Relaxed structures: Pm-3m Ti3AlC(100) on Pm-3m SrMg(100)

1 cell of Ti3AlC(100) on 1 of SrMg(100), with [001] along [010]; the film is strained by +0.4% and +0.4% in the plane and −0.1% along its normal. The learned potential PET-MAD placed the film on the substrate, for up to three pairs of terminations. DFT then relaxed up to 6 Å on each side of the interface, with the rest of the substrate held and the rest of the film rigid, and the same atoms of each slab alone.

The interface (3 Al, 3 C, 3 Mg, 3 Sr and 9 Ti atoms), relaxed in r2SCAN+rVV10:
21
Lattice="4.1791 0 0 0 4.1791 0 0 0 35.84" pbc="T T F"
Sr 4.177 0.006 6.705
Mg 2.089 2.093 8.773
Sr 4.176 0 10.834
Mg 2.086 2.091 12.911
Sr 4.176 0.002 14.894
Mg 2.086 2.092 16.639
C 2.086 2.092 18.758
Ti 2.086 0.003 18.952
Ti 4.176 2.093 18.952
Al 4.176 0.003 20.914
Ti 2.087 2.092 20.926
Ti 2.087 0.003 22.987
C 2.087 2.092 22.995
Ti 4.176 2.092 22.987
Al 4.175 0.005 25.067
Ti 2.089 2.091 25.074
Ti 2.09 0.002 27.134
C 2.084 2.091 27.146
Ti 4.173 2.089 27.134
Al 4.178 0.004 29.066
Ti 2.087 2.091 29.154

The slab of Pm-3m SrMg(100) alone (3 Mg and 3 Sr atoms), relaxed in r2SCAN+rVV10:
6
Lattice="4.1791 0 0 0 4.1791 0 0 0 24" pbc="T T F"
Sr 4.177 0.006 6.844
Mg 2.089 2.093 8.912
Sr 4.176 0 10.973
Mg 2.087 2.088 13.038
Sr 4.176 4.177 15.056
Mg 2.087 2.087 17.075

The strained slab of Pm-3m Ti3AlC(100) alone (3 Al, 3 C and 9 Ti atoms), relaxed in r2SCAN+rVV10:
15
Lattice="4.1791 0 0 0 4.1791 0 0 0 24" pbc="T T F"
C 2.084 2.095 6.731
Ti 2.084 0.006 7.015
Ti 4.174 2.095 7.015
Al 4.174 0.006 8.94
Ti 2.085 2.095 8.954
Ti 2.085 0.006 11.035
C 2.084 2.095 11.03
Ti 4.174 2.095 11.035
Al 4.172 0.007 13.113
Ti 2.087 2.094 13.119
Ti 2.088 0.004 15.179
C 2.082 2.094 15.191
Ti 4.171 2.092 15.18
Al 4.176 0.006 17.112
Ti 2.085 2.094 17.2

The interface (3 Al, 3 C, 3 Mg, 3 Sr and 9 Ti atoms), relaxed in r2SCAN+rVV10:
21
Lattice="4.1791 0 0 0 4.1791 0 0 0 35.84" pbc="T T F"
Sr 4.177 0.006 6.811
Mg 2.089 2.093 8.88
Sr 4.176 0 10.94
Mg 2.086 2.09 13.018
Sr 4.174 0.001 15.034
Mg 2.084 2.091 16.576
Al 2.084 0.002 18.631
Ti 4.174 2.091 18.589
Ti 2.084 2.091 20.644
C 4.173 2.091 20.625
Ti 4.173 0.001 20.666
Al 2.084 0.002 22.718
Ti 4.174 2.091 22.711
Ti 4.176 0.003 24.791
Ti 2.082 2.09 24.791
C 4.172 2.092 24.802
Al 2.084 0.005 26.882
Ti 4.173 2.093 26.852
Ti 4.173 0.002 28.774
Ti 2.085 2.093 28.773
C 4.175 2.092 29.058

The strained slab of Pm-3m Ti3AlC(100) alone (3 Al, 3 C and 9 Ti atoms), relaxed in r2SCAN+rVV10:
15
Lattice="4.1791 0 0 0 4.1791 0 0 0 24" pbc="T T F"
Ti 4.17 2.091 6.736
Al 2.081 0.001 6.841
Ti 4.17 0.001 8.773
Ti 2.08 2.091 8.773
C 4.17 2.091 8.778
Al 2.08 0.001 10.864
Ti 4.17 2.091 10.851
Ti 4.173 0.002 12.934
Ti 2.078 2.09 12.934
C 4.168 2.092 12.945
Al 2.08 0.005 15.025
Ti 4.169 2.093 14.995
Ti 4.17 0.001 16.917
Ti 2.081 2.093 16.916
C 4.171 2.092 17.201

The interface (3 Al, 3 C, 3 Mg, 3 Sr and 9 Ti atoms), relaxed in r2SCAN+rVV10:
21
Lattice="4.1791 0 0 0 4.1791 0 0 0 38.4" pbc="T T F"
Mg 2.089 2.089 7.458
Sr 0 0 9.501
Mg 2.093 2.092 11.591
Sr 0.013 0.001 13.639
Mg 2.111 2.088 15.632
Sr 0.032 4.174 17.859
C 0.052 4.166 20.506
Ti 0.053 2.077 20.863
Ti 2.142 4.166 20.863
Ti 0.054 4.166 22.732
Al 2.143 2.076 22.757
Ti 0.054 2.076 24.809
C 0.054 4.166 24.81
Ti 2.144 4.166 24.809
Al 2.142 2.078 26.891
Ti 0.056 4.165 26.897
Ti 0.057 2.075 28.957
C 0.051 4.165 28.969
Ti 2.14 4.162 28.958
Al 2.145 2.077 30.89
Ti 0.054 4.164 30.977

The slab of Pm-3m SrMg(100) alone (3 Mg and 3 Sr atoms), relaxed in r2SCAN+rVV10:
6
Lattice="4.1791 0 0 0 4.1791 0 0 0 24" pbc="T T F"
Mg 2.089 2.089 6.837
Sr 0 0 8.88
Mg 2.093 2.092 10.97
Sr 0.004 0.002 13.032
Mg 2.093 2.091 15.093
Sr 0.006 4.177 17.163
